Relaxed structures from a DFT study of the aqueous cleavage of the Si-O bond of SiF3-OAs(OH)2 (a cluster model of arsenic-doped oxide) by H3PO4; 3 further explicit waters

They can include metastable forms and fragments. Learned potentials proposed many of the starting structures.

The reactants' complex (1 As, 3 F, 11 H, 10 O, 1 P and 1 Si atoms, singlet), relaxed in B3LYP-D4 in a continuum of water:
27
pbc="F F F"
O 1.088 -1.77 1.556
As -0.232 -2.906 1.27
O -1.586 -1.739 1.721
O -0.438 -2.597 -0.552
Si 0.297 -2.119 -1.864
F -0.306 -0.786 -2.48
F 1.858 -1.882 -1.684
F 0.162 -3.204 -3.02
O -0.703 1.991 1.813
P -0.54 1.313 0.406
O -0.697 2.5 -0.577
O -1.804 0.4 0.168
O 0.735 0.538 0.273
O 0.564 2.418 -2.777
O 2.626 1.156 -1.597
O -0.961 0.185 3.657
H 0.959 -0.874 1.127
H -2.412 -2.228 1.887
H -1.789 -0.447 0.705
H -0.198 2.463 -1.488
H -1.728 0.336 4.232
H 1.412 1.984 -2.488
H 0.808 3.31 -3.069
H 2.006 0.889 -0.875
H 2.89 0.323 -2.017
H -1.206 -0.584 3.093
H -0.805 1.329 2.582

The products' complex (1 As, 3 F, 11 H, 10 O, 1 P and 1 Si atoms, singlet), relaxed in B3LYP-D4 in a continuum of water:
27
pbc="F F F"
O -0.346 2.635 0.634
As -1.478 2.153 -0.709
O -2.308 0.745 0.146
O -0.291 1.059 -1.536
Si 0.524 -0.648 2.236
F 1.256 -2.084 1.808
F -0.369 0.739 2.644
F 0.469 -1.113 3.79
O 1.929 0.054 -0.713
P 2.602 0.772 0.51
O 4.054 0.526 0.584
O 2.277 2.311 0.394
O 1.833 0.283 1.79
O -0.697 -0.992 1.087
O -0.558 -2.591 -0.792
O -1.326 -1.03 -2.915
H -0.434 2.038 1.411
H -3.092 1.041 0.641
H 1.037 0.443 -1.016
H -0.739 0.387 -2.116
H 1.295 2.524 0.428
H -0.59 -1.716 0.302
H -1.381 -0.285 0.8
H 0.348 -2.901 -0.953
H -0.814 -2.078 -1.6
H -2.283 -1.047 -3.08
H -0.915 -1.225 -3.773

An intermediate (1 As, 3 F, 11 H, 10 O, 1 P and 1 Si atoms, singlet), relaxed in B3LYP-D4 in a continuum of water:
27
pbc="F F F"
O 0.303 0.168 -2.423
As -0.334 -1.53 -1.979
O 1.241 -2.35 -1.735
O -0.607 -0.895 -0.317
Si -0.899 -1.635 1.125
F -2.406 -1.817 1.722
F 0.37 -2.137 2.033
F -1.001 -3.176 0.435
O -1.331 2.152 2.963
P -0.948 1.41 1.613
O -2.187 1.587 0.673
O 0.287 2.07 1.089
O -0.795 -0.074 1.982
O -1.689 1.99 -1.805
O 1.885 1.052 -0.558
O 2.666 -1.236 0.424
H 1.318 0.743 -1.342
H 1.802 -1.947 -1.031
H -2.088 1.775 3.445
H -1.99 1.732 -0.326
H 0.587 0.2 -3.354
H -0.995 1.349 -2.092
H -2.461 1.8 -2.36
H 1.226 1.476 0.128
H 2.243 0.207 -0.133
H 2.193 -1.523 1.226
H 3.609 -1.39 0.595

An intermediate (1 As, 3 F, 11 H, 10 O, 1 P and 1 Si atoms, singlet), relaxed in B3LYP-D4 in a continuum of water:
27
pbc="F F F"
O -1.816 1.461 1.782
As -2.158 -0.167 1.008
O -0.89 -1.128 2.001
O -0.945 0.032 -0.224
Si -0.925 0.156 -1.936
F -0.617 0.409 -3.567
F -2.053 1.418 -1.943
F -2.103 -1.001 -2.225
O 1.858 -2.996 -1.786
P 1.16 -1.866 -0.918
O 0.204 -2.691 0.035
O 2.159 -1.068 -0.133
O 0.379 -1.099 -1.982
O 0.473 1.473 -1.645
O 0.529 2.382 0.882
O 1.406 0.158 1.919
H -2.573 1.765 2.311
H -1.277 -1.528 2.799
H 2.463 -3.574 -1.29
H 0.85 3.263 1.131
H 0.497 2.193 -2.296
H 0.49 1.881 -0.733
H -0.39 2.286 1.239
H -0.18 -2.182 0.8
H 1.156 1.081 1.581
H 1.776 -0.348 1.081
H 0.529 -0.308 2.106

An intermediate (1 As, 3 F, 11 H, 10 O, 1 P and 1 Si atoms, singlet), relaxed in B3LYP-D4 in a continuum of water:
27
pbc="F F F"
O 2.733 -0.089 -0.35
As 2.155 0.99 -1.667
O 2.826 2.402 -0.803
O 0.376 1.259 -0.953
Si -1.13 0.187 -1.191
F -0.155 -0.832 -2.116
F -2.496 -0.745 -1.389
F -1.518 1.132 -2.517
O 1.137 0.111 1.784
P -0.059 -0.911 1.626
O -0.955 -0.804 2.807
O 0.56 -2.361 1.535
O -0.753 -0.666 0.281
O -2.015 1.425 -0.148
O 1.634 -2.535 -0.891
O -3.084 0.676 2.023
H 2.534 -1.032 -0.586
H 2.778 3.195 -1.367
H 1.8 0.092 1.035
H 0.387 1.798 -0.141
H 0.993 -2.552 0.65
H -2.577 2.06 -0.622
H -2.482 1.138 0.736
H 0.947 -2.151 -1.473
H 1.955 -3.341 -1.325
H -2.361 0.132 2.435
H -3.229 1.421 2.628

An intermediate (1 As, 3 F, 11 H, 10 O, 1 P and 1 Si atoms, singlet), relaxed in B3LYP-D4 in a continuum of water:
27
pbc="F F F"
O 0.331 2.725 -0.764
As -0.269 2.604 0.89
O -1.916 1.939 0.462
O 0.483 0.869 1.221
Si 2.257 0.453 1.247
F 1.881 -0.679 2.352
F 2.516 2.041 1.523
F 3.879 0.149 1.463
O 0.371 0.33 -1.975
P 1.387 -0.672 -1.453
O 2.526 -0.877 -2.56
O 0.837 -1.981 -0.982
O 2.289 -0.002 -0.342
O -1.215 -0.768 2.188
O -2.047 0.07 -1.327
O -1.643 -2.16 -0.109
H 0.329 1.859 -1.264
H -2.492 1.901 1.246
H -1.067 0.155 -1.672
H -2.058 -0.835 -0.859
H -0.203 0.197 1.617
H -1.469 -1.359 1.437
H -2.021 -0.276 2.409
H 2.194 -1.237 -3.4
H -2.096 0.775 -0.6
H -2.08 -3.003 -0.302
H -0.702 -2.218 -0.447
